Relaxed point defects in Sn3S4 (C2/m)

Each is one defect in a periodic cell, named by the atoms that it adds and removes. Nearby atoms may have rearranged, and its site needn't be the most stable one. Unless it was free, the lattice is the bulk crystal's, which may come from another functional.

One Sn vacancy (S32Sn23, charge -2), relaxed in r2SCAN+rVV10:
55
Lattice="2.3287 7.5315 -5.846 2.3287 -7.5315 -5.846 -12.6977 0 -6.7256" pbc="T T T"
Sn -6.041 -1.856 -13.998
Sn -6.04 1.855 -13.998
S -3.416 0 -13.75
S -7.774 -3.746 -13.407
S -7.798 0 -13.367
S -7.773 3.745 -13.408
Sn -10.328 -3.775 -12.584
Sn -10.328 3.776 -12.585
Sn -2.84 -1.874 -12.132
Sn -2.84 1.873 -12.131
S -5.53 -5.832 -11.361
S -5.395 -1.893 -11.351
S -5.396 1.894 -11.352
S -5.53 5.832 -11.361
S -9.685 -5.655 -10.965
S -9.777 -1.896 -10.997
S -9.776 1.897 -10.999
S -9.684 5.654 -10.964
Sn -7.046 -3.866 -10.76
S 2.119 0.001 -10.843
Sn -7.049 3.867 -10.763
Sn -7.105 0 -10.741
S -2.289 -3.775 -10.483
S -2.239 -0.001 -10.488
S -2.29 3.774 -10.483
Sn 0.43 -1.867 -10.257
Sn 0.428 1.867 -10.257
Sn -8.456 -1.833 -8.07
Sn -8.457 1.834 -8.071
S -10.245 0.001 -8.029
S -5.775 -3.771 -7.892
S -5.732 0 -7.883
S -5.773 3.771 -7.893
Sn -0.931 -3.744 -7.655
Sn -0.972 -0.001 -7.676
Sn -0.931 3.745 -7.656
S 1.715 -1.892 -7.492
S 1.715 1.892 -7.49
S 1.697 -5.666 -7.423
S 1.697 5.667 -7.426
S -2.636 -1.89 -7.067
S -2.636 1.89 -7.067
S -2.597 -5.66 -7.044
S -2.597 5.66 -7.044
Sn -12.409 -0.001 -6.751
Sn -5.416 -1.888 -6.169
Sn -5.417 1.89 -6.17
Sn 2.321 -0.001 -5.868
S -0.248 0 -5.057
S -0.224 -3.758 -5.044
S -0.223 3.758 -5.045
S -4.591 0.001 -4.639
Sn -1.987 -1.889 -4.489
Sn -1.987 1.89 -4.489
Sn -3.16 0 -1.742

One Sn vacancy (S32Sn23, charge -4), relaxed in r2SCAN+rVV10:
55
Lattice="2.3287 7.5315 -5.846 2.3287 -7.5315 -5.846 -12.6977 0 -6.7256" pbc="T T T"
Sn -5.84 0.002 -16.973
Sn -6.043 -1.903 -14.018
Sn -6.044 1.906 -14.017
S -3.401 0.001 -13.787
S -7.778 -3.754 -13.37
S -7.763 0 -13.404
S -7.778 3.758 -13.371
Sn -2.72 -1.886 -12.222
Sn -2.72 1.888 -12.222
S -5.498 -5.759 -11.374
S -5.339 -1.879 -11.388
S -5.338 1.881 -11.388
S -5.499 5.763 -11.374
S -9.764 -1.847 -10.968
S -9.764 1.85 -10.964
S -9.744 -5.476 -10.882
S -9.744 5.475 -10.883
Sn -7.066 -3.78 -10.763
Sn -7.013 0.002 -10.787
Sn -7.064 3.781 -10.764
S 2.215 -0.001 -10.62
S -2.348 -3.754 -10.488
S -2.214 0.001 -10.51
S -2.347 3.755 -10.487
Sn 0.383 -1.819 -10.338
Sn 0.384 1.82 -10.34
Sn -8.426 -1.818 -8.084
Sn -8.428 1.819 -8.083
S -5.695 -3.753 -7.935
S -5.829 0.001 -7.912
S -5.696 3.754 -7.934
S -10.258 -0.001 -7.801
Sn -0.982 -3.78 -7.658
Sn -0.982 3.781 -7.658
Sn -1.03 0.001 -7.634
S 1.703 -5.474 -7.54
S 1.721 -1.848 -7.453
S 1.72 1.85 -7.457
S 1.704 5.475 -7.539
S -2.548 -5.762 -7.048
S -2.706 -1.877 -7.032
S -2.706 1.88 -7.033
S -2.547 5.763 -7.048
Sn -5.326 -1.887 -6.2
Sn -5.327 1.887 -6.2
Sn 2.327 -3.743 -5.847
Sn 2.329 0.004 -5.848
Sn 2.327 3.742 -5.848
S -0.263 -3.753 -5.051
S -0.263 3.756 -5.051
S -0.276 0 -5.017
S -4.642 0.001 -4.636
Sn -1.999 -1.903 -4.402
Sn -1.999 1.905 -4.404
Sn -2.203 0.001 -1.448

One S vacancy (S31Sn24, charge +2), relaxed in r2SCAN+rVV10:
55
Lattice="2.3287 7.5315 -5.846 2.3287 -7.5315 -5.846 -12.6977 0 -6.7256" pbc="T T T"
Sn -4.902 0 -16.724
Sn -6.157 -1.895 -14.107
Sn -6.156 1.895 -14.107
S -7.783 -3.775 -13.422
S -7.821 0.001 -13.433
S -7.783 3.773 -13.421
Sn -10.346 -3.755 -12.591
Sn -10.347 3.757 -12.591
Sn -2.851 -2.17 -11.92
Sn -2.851 2.17 -11.92
S -5.387 -1.833 -11.447
S -5.388 1.833 -11.446
S -5.428 -5.671 -11.343
S -5.427 5.672 -11.343
S -9.703 -5.662 -10.971
S -9.713 -1.864 -11.007
S -9.712 1.865 -11.008
S -9.704 5.662 -10.969
S 2.104 0.001 -10.874
Sn -7.071 -3.73 -10.834
Sn -7.174 -0.001 -10.831
S -2.366 0 -10.78
Sn -7.071 3.732 -10.834
S -2.341 -3.921 -10.347
S -2.341 3.921 -10.346
Sn 0.459 -1.879 -10.221
Sn 0.46 1.88 -10.22
Sn -8.364 -1.876 -8.111
Sn -8.362 1.875 -8.112
S -5.794 -3.761 -7.859
S -5.784 -0.001 -7.915
S -5.794 3.762 -7.859
Sn -0.897 -3.786 -7.598
S -10.136 0.002 -7.583
Sn -0.955 0 -7.637
Sn -0.896 3.787 -7.598
S 1.723 -5.641 -7.46
S 1.7 -1.896 -7.496
S 1.701 1.896 -7.494
S 1.723 5.642 -7.462
S -2.69 -5.608 -7.033
S -2.63 -1.903 -7.045
S -2.629 1.903 -7.045
S -2.691 5.609 -7.034
Sn -5.176 -1.816 -6.26
Sn -5.176 1.815 -6.261
Sn 2.321 -0.001 -5.907
S -0.222 0.001 -5.088
S -0.199 -3.767 -5.003
S -0.2 3.767 -5.002
S -4.598 0 -4.611
Sn -1.908 -1.874 -4.417
Sn -1.909 1.875 -4.416
Sn -3.37 0 -1.785
Sn -0.013 -0.001 -0.038

One S vacancy (S31Sn24, charge +4), loosely relaxed in r2SCAN+rVV10:
55
Lattice="2.3287 7.5315 -5.846 2.3287 -7.5315 -5.846 -12.6977 0 -6.7256" pbc="T T T"
Sn -4.925 -0.002 -16.709
Sn -5.791 -1.809 -13.771
Sn -5.793 1.806 -13.772
S -3.345 -0.003 -13.699
S -7.747 -3.646 -13.457
S -7.747 3.642 -13.457
Sn -10.344 -3.774 -12.627
Sn -10.346 3.768 -12.626
Sn -2.74 -1.854 -12.079
Sn -2.742 1.849 -12.078
S -5.463 -5.663 -11.401
S -5.461 5.658 -11.4
S -5.318 -1.892 -11.179
S -5.319 1.886 -11.178
S -9.644 -1.841 -11.12
S -9.643 1.836 -11.12
S -9.736 -5.646 -11.041
S -9.737 5.641 -11.041
S 2.089 -0.002 -10.858
Sn -7.16 -3.75 -10.848
Sn -7.161 3.745 -10.848
S -2.114 -3.78 -10.532
S -1.968 -0.002 -10.452
S -2.113 3.775 -10.532
Sn 0.446 -1.893 -10.309
Sn -6.867 -0.003 -10.262
Sn 0.443 1.889 -10.311
Sn -8.531 -1.933 -8.158
Sn -8.533 1.928 -8.159
S -5.629 -0.002 -7.956
S -5.99 -3.951 -7.919
S -5.99 3.947 -7.919
Sn -1.091 -0.002 -7.657
Sn -0.851 -3.744 -7.578
S -10.205 -0.003 -7.639
Sn -0.851 3.738 -7.577
S 1.529 -5.629 -7.515
S 1.493 -1.876 -7.501
S 1.493 1.871 -7.501
S 1.528 5.624 -7.515
S -2.57 -5.63 -7.159
S -2.674 -1.946 -7.173
S -2.675 1.94 -7.173
S -2.57 5.625 -7.159
Sn -5.292 -1.914 -6.251
Sn -5.294 1.909 -6.251
Sn 2.023 -0.002 -5.757
S -0.247 -3.727 -4.989
S -0.389 -0.002 -4.954
S -0.247 3.722 -4.988
S -4.52 -0.002 -4.711
Sn -2.07 -1.929 -4.506
Sn -2.073 1.924 -4.508
Sn -3.235 -0.002 -1.787
Sn -0.014 -0.002 -0.06

One S vacancy (S31Sn24, charge -2), relaxed in r2SCAN+rVV10:
55
Lattice="2.3287 7.5315 -5.846 2.3287 -7.5315 -5.846 -12.6977 0 -6.7256" pbc="T T T"
Sn -8.059 0 -18.36
Sn -4.92 -0.003 -16.614
Sn -6.137 -1.882 -13.876
Sn -6.142 1.877 -13.878
S -7.772 -3.782 -13.351
S -7.772 3.782 -13.353
S -7.866 -0.003 -13.324
Sn -10.354 -3.72 -12.551
Sn -10.354 3.719 -12.551
Sn -2.892 -1.792 -12.278
Sn -2.894 1.798 -12.282
S -5.495 -1.843 -11.275
S -5.495 1.841 -11.276
S -5.431 -5.671 -11.228
S -5.431 5.668 -11.228
S -9.764 -5.63 -10.898
S -9.804 -1.854 -10.936
S 2.084 0.001 -10.928
S -9.804 1.855 -10.934
S -9.765 5.63 -10.9
Sn -7.237 -0.001 -10.675
Sn -7.11 -3.743 -10.649
S -2.286 -3.704 -10.623
Sn -7.11 3.74 -10.65
S -2.286 3.705 -10.624
Sn 0.298 -1.886 -10.407
S -1.969 0 -10.373
Sn 0.298 1.889 -10.408
S -5.99 -3.543 -7.99
Sn -8.345 -1.875 -8.022
Sn -8.345 1.873 -8.022
S -5.995 3.544 -7.989
S -5.807 0.001 -7.876
Sn -1.023 0.001 -7.82
Sn -0.805 -3.758 -7.716
Sn -0.805 3.76 -7.716
S 1.803 -1.882 -7.51
S 1.804 1.883 -7.512
S 1.769 -5.618 -7.431
S -10.201 -0.002 -7.439
S 1.769 5.618 -7.431
S -2.51 -5.646 -7.19
S -2.51 5.649 -7.19
S -2.614 -1.906 -7.09
S -2.615 1.908 -7.092
Sn -5.167 -1.885 -6.289
Sn -5.169 1.887 -6.289
Sn 2.27 0.002 -5.879
S -0.193 -3.756 -5.104
S -0.193 3.759 -5.104
S -0.235 0.002 -4.955
S -4.567 0.001 -4.661
Sn -1.895 -1.889 -4.492
Sn -1.896 1.892 -4.494
Sn -3.131 0.001 -1.875

One S vacancy (S31Sn24, charge -4), relaxed in r2SCAN+rVV10:
55
Lattice="2.3287 7.5315 -5.846 2.3287 -7.5315 -5.846 -12.6977 0 -6.7256" pbc="T T T"
Sn -4.869 -0.001 -16.643
Sn -5.894 -1.696 -13.753
Sn -5.9 1.696 -13.752
S -3.486 -0.004 -13.724
S -7.856 -3.543 -13.35
S -7.854 3.542 -13.35
Sn -9.534 -0.005 -12.758
Sn -10.343 -3.753 -12.563
Sn -10.344 3.744 -12.563
Sn -2.794 -1.864 -12.069
Sn -2.798 1.858 -12.069
S -5.538 -5.63 -11.387
S -5.537 5.629 -11.388
S -5.406 -1.895 -11.162
S -5.409 1.893 -11.162
S -9.769 -5.666 -10.947
S -9.904 -1.888 -10.92
S 2.109 -0.002 -10.879
S -9.898 1.881 -10.921
S -9.769 5.658 -10.947
Sn -7.282 -3.784 -10.774
Sn -7.282 3.785 -10.773
Sn -7.051 -0.002 -10.737
S -2.275 -3.719 -10.471
S -2.278 3.713 -10.471
S -2.264 -0.002 -10.432
Sn 0.432 -1.855 -10.307
Sn 0.429 1.849 -10.307
S -6.535 -0.001 -8.311
Sn -8.466 -1.977 -8.152
Sn -8.467 1.978 -8.153
S -6.237 -4.11 -7.962
S -6.234 4.106 -7.963
Sn -0.725 -3.746 -7.687
Sn -0.723 3.739 -7.687
Sn -0.531 -0.003 -7.561
S 1.814 -5.639 -7.494
S 1.594 -2.001 -7.514
S -10.171 0 -7.5
S 1.595 1.994 -7.514
S 1.813 5.633 -7.494
S -2.684 -5.605 -7.103
S -2.407 -1.856 -7.118
S -2.407 1.85 -7.119
S -2.681 5.599 -7.104
Sn -5.145 -1.923 -6.288
Sn -5.146 1.919 -6.29
S -0.193 -3.821 -5.06
S -0.192 3.813 -5.06
S -0.119 -0.004 -5.001
Sn -1.868 -1.847 -4.529
S -4.563 -0.002 -4.541
Sn -1.869 1.841 -4.531
Sn -3.496 -0.002 -2.062
Sn -0.014 -0.003 -0.071

One S vacancy (S31Sn24, charge +1, atomic moments summing to 0.7 μB), relaxed in r2SCAN+rVV10:
55
Lattice="2.3287 7.5315 -5.846 2.3287 -7.5315 -5.846 -12.6977 0 -6.7256" pbc="T T T"
Sn -4.919 -0.045 -16.686
Sn -6.132 1.859 -14.056
Sn -6.149 -1.918 -14.008
S -7.777 -3.813 -13.389
S -7.833 -0.013 -13.407
S -7.772 3.734 -13.411
Sn -10.35 -3.75 -12.611
Sn -10.341 3.739 -12.557
Sn -2.879 -1.994 -12.196
Sn -2.831 2.177 -11.81
S -5.452 -1.887 -11.363
S -5.38 1.763 -11.414
S -5.436 -5.707 -11.296
S -5.436 5.635 -11.301
S -9.718 -5.663 -10.959
S -9.724 -1.872 -11.001
S -9.756 1.844 -10.983
S 2.105 0.009 -10.882
S -9.702 5.647 -10.945
Sn -7.114 -3.785 -10.785
Sn -7.21 -0.065 -10.79
Sn -7.046 3.665 -10.764
S -2.239 0.101 -10.619
S -2.308 -3.767 -10.541
Sn 0.388 -1.867 -10.32
Sn 0.456 1.894 -10.259
S -2.332 3.984 -10.301
Sn -8.373 -1.929 -8.074
Sn -8.336 1.828 -8.072
S -5.943 3.586 -7.976
S -5.804 -0.018 -7.898
S -5.795 -3.787 -7.787
Sn -0.936 -3.76 -7.662
Sn -1.019 0.024 -7.718
Sn -0.805 3.795 -7.622
S 1.747 -5.639 -7.47
S 1.716 -1.887 -7.51
S -10.145 -0.047 -7.545
S 1.726 1.905 -7.504
S 1.737 5.631 -7.443
S -2.688 -5.597 -7.063
S -2.618 1.945 -7.08
S -2.566 5.645 -7.103
S -2.651 -1.884 -7.039
Sn -5.182 1.856 -6.278
Sn -5.188 -1.798 -6.237
Sn 2.305 0 -5.914
S -0.205 -3.745 -5.067
S -0.244 0.028 -5.123
S -0.194 3.788 -5.009
S -4.575 0.049 -4.624
Sn -1.925 1.911 -4.459
Sn -1.88 -1.847 -4.427
Sn -3.282 0.05 -1.817
Sn -0.014 0.001 -0.014

One S vacancy (S31Sn24, charge +5, atomic moments summing to 0.7 μB), relaxed in r2SCAN+rVV10:
55
Lattice="2.3287 7.5315 -5.846 2.3287 -7.5315 -5.846 -12.6977 0 -6.7256" pbc="T T T"
Sn -4.947 -0.002 -16.702
Sn -5.811 -1.774 -13.761
Sn -5.812 1.77 -13.76
S -3.4 -0.003 -13.707
S -7.745 -3.661 -13.494
S -7.745 3.657 -13.494
Sn -10.331 -3.786 -12.637
Sn -10.331 3.782 -12.636
Sn -2.711 -1.862 -12.123
Sn -2.71 1.857 -12.124
S -5.483 -5.66 -11.443
S -5.483 5.656 -11.443
S -5.414 -1.843 -11.16
S -5.413 1.837 -11.159
S -9.572 -1.844 -11.141
S -9.572 1.839 -11.14
S -9.696 -5.654 -11.034
S -9.696 5.65 -11.033
Sn -7.2 -3.731 -10.865
S 2.088 -0.003 -10.878
Sn -7.199 3.726 -10.865
S -2.161 -3.762 -10.542
S -2.007 -0.003 -10.493
S -2.161 3.757 -10.543
Sn 0.456 -1.9 -10.288
Sn 0.455 1.895 -10.288
Sn -6.862 -0.003 -10.098
Sn -8.543 -1.94 -8.162
Sn -8.543 1.936 -8.163
S -6.07 -3.978 -7.907
S -5.505 -0.002 -7.925
S -6.071 3.973 -7.908
Sn -1.1 -0.002 -7.664
Sn -0.819 -3.734 -7.565
S -10.18 -0.002 -7.645
Sn -0.819 3.73 -7.564
S 1.542 -5.636 -7.511
S 1.523 -1.888 -7.493
S 1.523 1.884 -7.492
S 1.542 5.631 -7.51
S -2.565 -5.62 -7.159
S -2.673 -1.957 -7.161
S -2.673 1.953 -7.161
S -2.565 5.615 -7.159
Sn -5.302 -1.926 -6.223
Sn -5.302 1.921 -6.223
Sn 2.056 -0.002 -5.779
S -0.212 -3.722 -4.98
S -0.362 -0.002 -4.959
S -0.211 3.717 -4.979
S -4.536 -0.002 -4.701
Sn -2.06 -1.929 -4.501
Sn -2.062 1.923 -4.501
Sn -3.248 -0.003 -1.816
Sn -0.025 -0.002 -0.061

One S vacancy (S31Sn24, charge -1, atomic moments summing to 0.7 μB), relaxed in r2SCAN+rVV10:
55
Lattice="2.3287 7.5315 -5.846 2.3287 -7.5315 -5.846 -12.6977 0 -6.7256" pbc="T T T"
Sn -4.945 -0.002 -16.648
Sn -6.145 -1.877 -13.913
Sn -6.148 1.874 -13.915
S -7.766 -3.785 -13.377
S -7.766 3.784 -13.378
S -7.87 -0.001 -13.335
Sn -10.343 -3.728 -12.559
Sn -10.343 3.728 -12.559
Sn -2.881 -1.809 -12.214
Sn -2.881 1.811 -12.214
Sn 4.622 0 -11.666
S -5.478 -1.846 -11.305
S -5.478 1.845 -11.306
S -5.437 -5.675 -11.22
S -5.437 5.674 -11.221
S -9.741 -5.655 -10.917
S -9.773 -1.865 -10.945
S 2.08 0.001 -10.913
S -9.773 1.865 -10.945
S -9.741 5.655 -10.917
Sn -7.104 -3.742 -10.68
Sn -7.236 0 -10.695
Sn -7.104 3.74 -10.681
S -2.28 -3.717 -10.599
S -2.281 3.718 -10.599
Sn 0.325 -1.894 -10.405
S -1.998 0 -10.359
Sn 0.324 1.896 -10.405
Sn -8.337 -1.872 -8.01
Sn -8.337 1.87 -8.01
S -6.027 -3.604 -7.94
S -5.854 0 -7.874
S -6.029 3.604 -7.94
Sn -1.016 0.001 -7.812
Sn -0.804 -3.757 -7.703
Sn -0.804 3.758 -7.703
S 1.782 -1.89 -7.498
S -10.185 -0.001 -7.493
S 1.782 1.89 -7.498
S 1.756 -5.617 -7.439
S 1.756 5.617 -7.439
S -2.524 -5.638 -7.18
S -2.524 5.639 -7.18
S -2.614 -1.906 -7.095
S -2.615 1.907 -7.095
Sn -5.166 -1.881 -6.28
Sn -5.168 1.882 -6.28
Sn 2.268 0 -5.877
S -0.194 -3.76 -5.091
S -0.194 3.761 -5.091
S -0.224 0.001 -4.957
S -4.561 0.001 -4.656
Sn -1.891 -1.879 -4.489
Sn -1.893 1.882 -4.49
Sn -3.15 0.001 -1.87

One interstitial Sn atom (S32Sn25, charge +2), relaxed in r2SCAN+rVV10:
57
Lattice="2.3287 7.5315 -5.846 2.3287 -7.5315 -5.846 -12.6977 0 -6.7256" pbc="T T T"
Sn -4.723 0.006 -16.532
Sn -6.043 -1.875 -13.853
Sn -6.036 1.889 -13.848
S -3.5 0.01 -13.729
S -7.802 -3.749 -13.303
S -7.801 3.764 -13.304
S -7.752 0.01 -13.177
Sn -10.366 3.78 -12.57
Sn -10.483 0.012 -12.272
Sn -2.857 -1.883 -12.132
Sn -2.857 1.902 -12.132
S -5.398 -5.637 -11.341
S -5.387 -1.872 -11.251
S -5.397 5.654 -11.341
S -5.386 1.891 -11.247
S 2.04 0.01 -11.09
S -9.858 -5.726 -10.982
S -9.86 5.753 -10.979
S -9.847 -1.932 -10.837
S -9.847 1.955 -10.837
Sn -7.078 -3.762 -10.694
Sn -7.079 3.781 -10.694
S -2.228 -3.744 -10.516
Sn -7.014 0.007 -10.476
S -2.214 0.009 -10.537
S -2.227 3.764 -10.516
Sn 0.33 -1.875 -10.414
Sn 0.323 1.89 -10.419
Sn 3.492 0.024 -8.768
Sn -8.432 -1.922 -8.108
Sn -8.428 1.938 -8.109
S -5.817 -3.769 -7.903
S -5.699 0.009 -7.904
S -5.816 3.788 -7.903
Sn -0.962 -3.749 -7.723
Sn -1.002 0.007 -7.74
Sn -0.963 3.769 -7.723
S 1.804 -5.575 -7.581
S 1.803 5.597 -7.583
S -10.082 0.012 -7.499
S 1.819 -1.778 -7.44
S 1.817 1.806 -7.438
S -2.656 -5.639 -7.173
S -2.655 5.659 -7.169
S -2.65 -1.879 -7.077
S -2.649 1.895 -7.077
Sn -5.188 -1.894 -6.287
Sn -5.188 1.913 -6.287
Sn 2.327 -3.75 -5.849
S -0.24 -3.767 -5.115
S -0.295 0.01 -5.077
S -0.239 3.782 -5.115
S -4.675 0.009 -4.669
Sn -1.941 -1.924 -4.463
Sn -1.944 1.94 -4.463
Sn -3.36 0.009 -2.099
Sn 0.103 0.01 -0.3

One interstitial Sn atom (S32Sn25, charge +4), relaxed in r2SCAN+rVV10:
57
Lattice="2.3287 7.5315 -5.846 2.3287 -7.5315 -5.846 -12.6977 0 -6.7256" pbc="T T T"
Sn -4.699 0.009 -16.514
Sn -6.057 -1.888 -13.86
Sn -6.05 1.901 -13.857
S -3.529 0.01 -13.737
S -7.825 -3.755 -13.261
S -7.83 0.009 -13.32
S -7.823 3.771 -13.264
Sn -10.367 3.782 -12.571
Sn -2.858 -1.86 -12.132
Sn -2.86 1.878 -12.132
S -5.371 -5.632 -11.315
S -5.399 -1.875 -11.268
S -5.398 1.891 -11.266
S -5.371 5.65 -11.316
S -9.926 -5.812 -10.913
S -9.844 -1.947 -10.881
S 2.118 0.01 -10.945
S -9.842 1.973 -10.882
S -9.926 5.838 -10.913
Sn -7.069 3.782 -10.65
Sn -7.07 -3.765 -10.649
S -2.235 -3.723 -10.521
S -2.185 0.01 -10.529
S -2.234 3.742 -10.521
Sn 0.346 -1.888 -10.405
Sn -6.924 0.007 -10.385
Sn 0.337 1.901 -10.408
Sn 3.493 0.022 -8.769
Sn -8.436 -1.935 -8.057
Sn -8.435 1.95 -8.055
S -5.811 -3.79 -7.899
S -5.816 0.01 -7.867
S -5.809 3.809 -7.9
Sn -0.976 -3.749 -7.768
Sn -1.02 0.009 -7.755
Sn -0.974 3.767 -7.769
S 1.799 -5.557 -7.538
S 1.884 -1.694 -7.508
S -10.062 0.007 -7.491
S 1.884 1.719 -7.506
S 1.801 5.583 -7.539
S -2.648 -5.64 -7.152
S -2.646 5.657 -7.151
S -2.675 -1.881 -7.103
S -2.675 1.9 -7.104
Sn -12.569 0.014 -7.024
Sn -5.188 -1.935 -6.287
Sn -5.188 1.956 -6.287
Sn 2.327 -3.749 -5.85
Sn 2.194 0.014 -5.55
S -0.219 -3.761 -5.156
S -0.217 3.777 -5.158
S -0.311 0.009 -5.082
S -4.558 0.01 -4.706
Sn -1.934 -1.935 -4.515
Sn -1.937 1.951 -4.518
Sn -3.452 0.008 -2.192

One interstitial Sn atom (S32Sn25, charge -2), relaxed in r2SCAN+rVV10:
57
Lattice="2.3287 7.5315 -5.846 2.3287 -7.5315 -5.846 -12.6977 0 -6.7256" pbc="T T T"
Sn -4.723 0.009 -16.554
Sn -9.2 0.009 -15.498
Sn -6.051 -1.903 -14.001
Sn -6.046 1.919 -13.999
S -3.44 0.011 -13.762
S -7.751 -3.778 -13.364
S -7.749 3.796 -13.366
S -7.736 0.009 -13.251
Sn -10.367 -3.752 -12.57
Sn -10.367 3.774 -12.573
Sn -10.398 0.011 -12.264
Sn -2.858 -1.881 -12.133
Sn -2.853 1.9 -12.132
S -5.369 -5.648 -11.324
S -5.418 -1.885 -11.333
S -5.416 1.904 -11.333
S -5.371 5.667 -11.326
S 2.024 0.01 -11.012
S -9.96 -5.731 -10.769
Sn -7.096 -3.774 -10.76
Sn -7.098 3.789 -10.762
S -9.959 5.752 -10.767
S -9.625 -1.881 -10.745
S -9.62 1.901 -10.746
S -2.273 -3.744 -10.499
Sn -7.05 0.011 -10.519
S -2.274 0.009 -10.5
S -2.273 3.765 -10.498
Sn 0.336 -1.9 -10.263
Sn 0.343 1.921 -10.258
Sn -8.421 -1.877 -8.184
Sn -8.42 1.896 -8.181
S -5.615 0.009 -7.973
S -5.773 -3.768 -7.918
S -5.772 3.786 -7.919
S 1.567 -5.62 -7.679
Sn -0.941 -3.738 -7.657
S 1.925 -1.776 -7.65
Sn -1.013 0.01 -7.722
S 1.925 1.797 -7.652
Sn -0.94 3.758 -7.657
S 1.563 5.642 -7.679
S -10.084 0.009 -7.518
S -2.623 -5.623 -7.081
S -2.68 -1.865 -7.096
S -2.68 1.886 -7.096
S -2.624 5.644 -7.083
Sn -5.188 -1.859 -6.283
Sn -5.185 1.877 -6.284
S -0.29 -3.731 -5.055
S -0.283 0.01 -5.061
S -0.291 3.756 -5.056
S -4.772 0.009 -4.591
Sn -1.947 -1.874 -4.39
Sn -1.944 1.896 -4.39
Sn -3.332 0.012 -2.06
Sn 0.02 0.012 -0.322

One interstitial Sn atom (S32Sn25, charge -4), loosely relaxed in r2SCAN+rVV10:
57
Lattice="2.3287 7.5315 -5.846 2.3287 -7.5315 -5.846 -12.6977 0 -6.7256" pbc="T T T"
Sn -4.769 0.119 -16.527
Sn -6.269 -1.856 -14.19
Sn -6 1.84 -13.9
S -3.433 0.097 -13.843
S -7.896 -3.767 -13.487
S -7.71 3.765 -13.41
S -7.837 -0.029 -13.343
Sn -2.886 -1.843 -12.369
Sn -2.853 1.863 -11.907
S -5.317 -5.493 -11.263
S -5.482 1.815 -11.274
S -5.486 5.712 -11.272
S -5.309 -2.035 -11.242
S -9.762 -5.504 -10.91
Sn -7.479 -3.762 -10.885
S -9.771 -2.019 -10.912
S 2.135 -0.011 -10.931
S -9.523 1.723 -10.826
Sn -7.249 3.765 -10.811
S -9.503 5.801 -10.815
S -1.8 -3.77 -10.727
Sn -7.096 -0.121 -10.676
S -2.277 -0.106 -10.455
Sn 0.257 -1.853 -10.387
S -2.385 3.763 -10.275
Sn 0.547 1.815 -10.087
Sn -4.193 -3.765 -9.344
Sn -8.584 1.857 -8.341
Sn -8.326 -1.842 -8.052
S -5.622 3.764 -8.129
S -5.78 -0.084 -7.994
Sn -0.961 -0.126 -7.759
S -6.318 -3.77 -7.741
S 1.735 -5.572 -7.599
Sn -0.88 -3.764 -7.632
S 1.743 -1.954 -7.598
S 1.607 1.788 -7.598
Sn -0.818 3.761 -7.625
S 1.59 5.737 -7.607
S -10.157 0.027 -7.5
S -2.714 -1.975 -7.162
S -2.58 1.812 -7.167
S -2.575 5.712 -7.167
S -2.704 -5.557 -7.137
Sn -5.214 1.847 -6.52
Sn -5.176 -1.859 -6.058
Sn 2.334 -7.41 -5.888
Sn 2.253 -3.764 -5.923
Sn 2.334 -0.12 -5.888
Sn 2.316 3.757 -5.848
S -0.185 0.009 -5.091
S -0.209 -3.768 -5.032
S -0.367 3.763 -5.019
S -4.626 0.12 -4.603
Sn -2.074 1.847 -4.54
Sn -1.759 -1.816 -4.228
Sn -3.284 0.121 -1.905

One interstitial Sn atom (S32Sn25, charge +3, atomic moments summing to 0.7 μB), relaxed in r2SCAN+rVV10:
57
Lattice="2.3287 7.5315 -5.846 2.3287 -7.5315 -5.846 -12.6977 0 -6.7256" pbc="T T T"
Sn -4.714 0.01 -16.523
Sn -6.048 -1.874 -13.852
Sn -6.045 1.892 -13.852
S -3.517 0.009 -13.735
S -7.811 -3.743 -13.284
S -7.811 3.761 -13.284
S -7.799 0.01 -13.243
Sn -2.857 -1.868 -12.132
Sn -2.857 1.885 -12.132
S -5.385 -5.633 -11.331
S -5.395 -1.879 -11.258
S -5.395 1.898 -11.257
S -5.385 5.652 -11.33
S 2.086 0.01 -11.022
S -9.901 -5.769 -10.945
S -9.847 -1.94 -10.859
S -9.848 1.962 -10.859
S -9.902 5.791 -10.945
Sn -7.084 -3.768 -10.673
Sn -7.085 3.788 -10.673
S -2.226 -3.734 -10.525
S -2.197 0.009 -10.53
S -2.226 3.752 -10.525
Sn 0.333 -1.873 -10.413
Sn -6.974 0.01 -10.441
Sn 0.331 1.892 -10.414
Sn 3.492 0.015 -8.769
Sn -8.439 -1.93 -8.086
Sn -8.439 1.947 -8.086
S -5.817 -3.78 -7.895
S -5.748 0.009 -7.898
S -5.818 3.798 -7.895
Sn -0.958 -3.742 -7.746
Sn -1.004 0.01 -7.744
Sn -0.959 3.763 -7.746
S 1.804 -5.569 -7.561
S 1.804 5.59 -7.561
S 1.859 -1.74 -7.474
S -10.072 0.009 -7.494
S 1.858 1.763 -7.474
S -2.648 -5.633 -7.162
S -2.648 5.653 -7.162
S -2.66 -1.879 -7.089
S -2.66 1.899 -7.088
Sn -5.187 -1.908 -6.287
Sn -5.187 1.926 -6.286
Sn 2.327 -3.754 -5.847
Sn 2.328 3.778 -5.846
Sn 2.207 0.011 -5.548
S -0.232 -3.769 -5.136
S -0.302 0.009 -5.079
S -0.232 3.788 -5.136
S -4.625 0.009 -4.675
Sn -1.935 -1.93 -4.488
Sn -1.934 1.948 -4.487
Sn -3.398 0.01 -2.133
Sn 0.116 0.011 -0.299
